Relaxed point defects in Hf3N (R-3c)

Each is one defect in a periodic cell, named by the atoms that it adds and removes. Nearby atoms may have rearranged, and its site needn't be the most stable one. Unless it was free, the lattice is the bulk crystal's, which may come from another functional.

As in place of one Hf atom (AsHf35N12), relaxed in r2SCAN:
48
Lattice="2.7805 8.0267 -5.1782 8.3416 1.6053 5.1782 8.3416 -1.6053 -5.1782" pbc="T T T"
Hf 10.283 1.64 -6.457
Hf 10.094 4.76 -6.52
Hf 7.448 6.424 -6.476
As 12.403 6.418 -6.469
N 11.148 3.286 -5.203
N 2.777 7.995 -5.16
N 8.299 8.027 -5.158
Hf 6.504 4.743 -3.957
Hf 9.23 -0.037 -3.882
Hf 6.55 1.638 -3.872
Hf 12.098 1.702 -3.884
Hf 9.326 3.138 -3.875
Hf 14.887 3.132 -3.907
Hf 3.771 3.16 -3.887
Hf 11.991 4.878 -3.901
Hf 9.297 6.484 -3.875
Hf 14.82 6.483 -3.934
Hf 12.106 7.997 -3.922
Hf 17.644 7.963 -3.89
Hf 3.767 6.461 -3.845
Hf 6.48 7.959 -3.836
N 5.703 6.218 -2.696
N 8.386 1.529 -2.567
N 2.775 1.645 -2.552
N 13.912 1.608 -2.581
N 16.639 6.422 -2.614
N 11.122 6.459 -2.606
Hf 1.828 0.073 -1.265
Hf 12.932 0.069 -1.304
Hf 10.204 1.501 -1.289
Hf 15.727 1.55 -1.278
Hf 4.608 1.585 -1.264
Hf 7.547 3.16 -1.276
Hf 13.059 3.223 -1.327
Hf 4.639 4.915 -1.288
Hf 10.184 4.85 -1.324
Hf 15.715 4.86 -1.325
Hf 7.379 6.34 -1.296
Hf 12.952 6.367 -1.317
Hf 10.274 8.027 -1.295
Hf 7.325 0.044 -1.246
N 8.368 4.803 -0.023
N 13.903 4.788 -0.018
N 11.27 0.195 0.112
Hf 6.41 1.601 1.314
Hf 9.332 3.284 1.303
Hf 9.191 6.417 1.27
Hf 12.045 1.674 1.384

As in place of one N atom (AsHf36N11), relaxed in r2SCAN:
48
Lattice="2.7805 8.0267 -5.1782 8.3416 1.6053 5.1782 8.3416 -1.6053 -5.1782" pbc="T T T"
Hf 9.104 6.454 -8.878
Hf 10.305 1.599 -6.485
Hf 10.162 4.748 -6.461
Hf 13.049 6.413 -6.45
Hf 7.457 6.419 -6.43
N 5.561 3.211 -5.178
N 11.13 3.22 -5.183
N 8.367 8.013 -5.173
Hf 6.565 1.677 -3.901
Hf 12.076 1.675 -3.888
Hf 3.771 3.142 -3.88
Hf 9.314 3.16 -3.894
Hf 14.835 3.197 -3.927
Hf 6.434 4.793 -3.887
Hf 11.985 4.815 -3.881
Hf 9.289 6.433 -3.918
Hf 14.835 6.502 -3.882
Hf 6.543 7.932 -3.867
Hf 12.072 7.967 -3.895
Hf 9.401 0.117 -3.689
Hf 3.754 6.251 -3.687
N 2.813 1.626 -2.615
N 8.338 1.634 -2.561
N 13.869 1.625 -2.618
N 5.595 6.402 -2.56
N 11.125 6.393 -2.617
N 16.651 6.401 -2.564
Hf 15.709 1.775 -1.491
Hf 10.063 7.91 -1.489
Hf 7.391 0.06 -1.284
Hf 12.921 0.095 -1.311
Hf 4.629 1.524 -1.297
Hf 10.175 1.593 -1.26
Hf 7.479 3.212 -1.297
Hf 13.03 3.233 -1.291
Hf 4.629 4.83 -1.251
Hf 10.149 4.867 -1.284
Hf 15.693 4.885 -1.298
Hf 12.899 6.349 -1.278
Hf 7.388 6.351 -1.29
As 0 0 0
N 11.097 0.013 -0.005
N 8.334 4.806 0.005
Hf 6.415 1.614 1.272
Hf 12.007 1.607 1.251
Hf 9.301 3.279 1.283
Hf 9.159 6.428 1.306
Hf 10.36 1.573 3.7
